Relaxed crystal structures

RbInSe2 (R-3m), relaxed in r2SCAN+rVV10:
{"group": "R-3m", "cell": {"a": 4.079, "c": 23.604}, "sites": [["Rb", "3a", 0, 0, 0], ["In", "3b", 0, 0, 0.5], ["Se", "6c", 0, 0, 0.23]]}

RbAlSe2 (I-42d), relaxed in r2SCAN+rVV10:
{"group": "I-42d", "cell": {"a": 7.382, "c": 8.634}, "sites": [["Al", "4a", 0, 0, 0], ["Rb", "4b", 0, 0, 0.5], ["Se", "8d", 0.1463, 0.25, 0.125]]}

RbGaSe2 (I-42d), relaxed in r2SCAN+rVV10:
{"group": "I-42d", "cell": {"a": 7.444, "c": 8.509}, "sites": [["Ga", "4a", 0, 0, 0], ["Rb", "4b", 0, 0, 0.5], ["Se", "8d", 0.1498, 0.25, 0.125]]}

RbAlSe2 (I-4m2), relaxed in r2SCAN+rVV10:
{"group": "I-4m2", "cell": {"a": 3.874, "c": 14.39}, "sites": [["Rb", "2a", 0, 0, 0], ["Al", "2c", 0, 0.5, 0.25], ["Se", "4e", 0, 0, 0.3501]]}

RbNaSe (P63/mmc), relaxed in r2SCAN+rVV10:
{"group": "P6_3/mmc", "cell": {"a": 4.928, "c": 8.773}, "sites": [["Rb", "2a", 0, 0, 0], ["Na", "2d", "1/3", "2/3", 0.75], ["Se", "2c", "1/3", "2/3", 0.25]]}
